Relaxed crystal structures

Pb2CrVO7F (P21), relaxed in r2SCAN+U:
{"group": "P2_1", "cell": {"a": 7.059, "b": 7.602, "c": 6.973, "beta": 102.79}, "sites": [["Pb", "2a", 0.9727, 0.146, 0.1522], ["Pb", "2a", 0.5245, 0.8924, 0.3348], ["Cr", "2a", 0.9462, 0.1845, 0.6302], ["V", "2a", 0.5482, 0.8441, 0.8828], ["O", "2a", -0.0157, 0.0355, 0.8055], ["O", "2a", 0.8741, 0.3672, 0.7206], ["O", "2a", 0.7752, 0.1217, 0.4385], ["O", "2a", 0.138, 0.2207, 0.5429], ["F", "2a", 0.49, 0.0108, 0.6942], ["O", "2a", 0.6316, 0.6655, 0.7854], ["O", "2a", 0.7172, 0.917, 0.0765], ["O", "2a", 0.3607, 0.7942, 0.9797]]}

CsCrVO3F3 (Pnma), relaxed in r2SCAN+U:
{"group": "Pnma", "cell": {"a": 6.92, "b": 7.233, "c": 10.314}, "sites": [["Cs", "4c", -0.0025, 0.25, 0.621], ["Cr", "4a", 0, 0, 0], ["V", "4c", 0.2637, 0.25, 0.2131], ["O", "8d", 0.2064, 0.068, 0.1161], ["O", "4c", 0.0117, 0.25, 0.2984], ["F", "8d", 0.8096, 0.0599, 0.1274], ["F", "4c", -0.0087, 0.25, 0.9293]]}

RbCrVO3F3 (Pnma), relaxed in r2SCAN+U:
{"group": "Pnma", "cell": {"a": 6.772, "b": 7.202, "c": 10.293}, "sites": [["Rb", "4c", 0.9933, 0.25, 0.6254], ["Cr", "4a", 0, 0, 0], ["V", "4c", 0.2747, 0.25, 0.2064], ["O", "8d", 0.2235, 0.0685, 0.1064], ["O", "4c", 0.0301, 0.25, 0.2956], ["F", "8d", 0.8198, 0.045, 0.1384], ["F", "4c", 0.9705, 0.25, 0.9321]]}

AgCrVO3F3 (P212121), relaxed in r2SCAN+U:
{"group": "P2_12_12_1", "cell": {"a": 6.095, "b": 7.25, "c": 10.217}, "sites": [["Ag", "4a", 0.9755, 0.2514, 0.8904], ["Cr", "4a", 0.9989, 0.0525, 0.2421], ["V", "4a", 0.3259, 0.2949, 0.4289], ["O", "4a", 0.2806, 0.1303, 0.3143], ["O", "4a", 0.283, 0.49, 0.3412], ["O", "4a", 0.1022, 0.2466, 0.5334], ["F", "4a", 0.8786, -0.0017, 0.4095], ["F", "4a", 0.8823, 0.595, 0.4276], ["F", "4a", 0.8912, 0.3022, 0.257]]}

AgCrVO3F3 (Pnma), relaxed in r2SCAN+U:
{"group": "Pnma", "cell": {"a": 5.945, "b": 7.23, "c": 10.55}, "sites": [["Ag", "4c", 0.025, 0.25, 0.3373], ["Cr", "4a", 0, 0, 0], ["V", "4c", 0.1678, 0.25, 0.6697], ["O", "4c", 0.389, 0.25, 0.7795], ["O", "8d", 0.2095, 0.0647, 0.577], ["F", "4c", 0.1085, 0.25, 0.9888], ["F", "8d", 0.1215, 0.5546, 0.8373]]}

RbCrVO3F3 (Pnma), relaxed in r2SCAN+U:
{"group": "Pnma", "cell": {"a": 6.537, "b": 7.324, "c": 10.345}, "sites": [["Rb", "4c", 0.9896, 0.25, 0.6432], ["Cr", "4a", 0, 0, 0], ["V", "4c", 0.29, 0.25, 0.1945], ["O", "8d", 0.2447, 0.0738, 0.0935], ["O", "4c", 0.0609, 0.25, 0.2917], ["F", "8d", 0.8485, 0.0049, 0.1564], ["F", "4c", 0.923, 0.25, 0.9608]]}

RbCrVO3F3 (P21/m), relaxed in HSE06:
{"group": "P2_1/m", "cell": {"a": 6.511, "b": 7.328, "c": 10.801, "beta": 87.63}, "sites": [["Rb", "2e", 0.9995, 0.25, 0.6306], ["Rb", "2e", 0.4939, 0.25, 0.8491], ["Cr", "2a", 0, 0, 0], ["Cr", "2d", 0.5, 0, 0.5], ["V", "2e", 0.271, 0.25, 0.1838], ["V", "2e", 0.7767, 0.25, 0.295], ["O", "4f", 0.2398, 0.0691, 0.091], ["O", "4f", 0.7321, 0.075, 0.389], ["O", "2e", 0.0567, 0.25, 0.2873], ["O", "2e", 0.5207, 0.25, 0.2246], ["F", "4f", 0.8278, 0.0498, 0.1422], ["F", "4f", 0.3436, 0.9571, 0.3613], ["F", "2e", 0.9707, 0.25, 0.9397], ["F", "2e", 0.3987, 0.25, 0.5117]]}

RbCrVO3F3 (P21/m), relaxed in r2SCAN+U:
{"group": "P2_1/m", "cell": {"a": 6.561, "b": 7.293, "c": 10.449, "beta": 89.16}, "sites": [["Rb", "2e", 0.9929, 0.25, 0.6351], ["Rb", "2e", 0.4881, 0.25, 0.8568], ["Cr", "2a", 0, 0, 0], ["Cr", "2d", 0.5, 0, 0.5], ["V", "2e", 0.28, 0.25, 0.1923], ["V", "2e", 0.7882, 0.25, 0.3012], ["O", "4f", 0.2415, 0.0697, 0.0931], ["O", "4f", 0.7411, 0.0727, 0.3999], ["O", "2e", 0.0654, 0.25, 0.2984], ["O", "2e", 0.5374, 0.25, 0.2219], ["F", "4f", 0.8363, 0.0461, 0.1483], ["F", "4f", 0.3521, 0.9675, 0.3478], ["F", "2e", 0.9632, 0.25, 0.9374], ["F", "2e", 0.4012, 0.25, 0.514]]}

RbCrVO3F3 (Cc), relaxed in r2SCAN+U:
{"group": "Ia", "cell": {"a": 6.947, "b": 10.121, "c": 7.179, "beta": 89.51}, "sites": [["Rb", "4a", 0.25, 0.6436, 0], ["Cr", "4a", 0.2458, 0.2482, 0.2195], ["V", "4a", 0.0136, -0.0036, 0.0092], ["O", "4a", 0.2445, 0.951, -0.042], ["O", "4a", 0.048, 0.1243, 0.1593], ["O", "4a", 0.9458, 0.8717, 0.1547], ["F", "4a", 0.0438, 0.1284, 0.7816], ["F", "4a", 0.944, 0.8744, 0.7751], ["F", "4a", 0.2442, 0.3239, -0.0289]]}

RbCrVO3F3 (P3), relaxed in r2SCAN+U:
{"group": "P3", "cell": {"a": 5.084, "c": 6.234}, "sites": [["Rb", "1a", 0, 0, 0], ["Cr", "1b", "1/3", "2/3", 0.4975], ["V", "1c", "2/3", "1/3", 0.546], ["O", "3d", 0.3837, 0.0113, 0.6617], ["F", "3d", 0.6232, 1.0113, 0.3214]]}
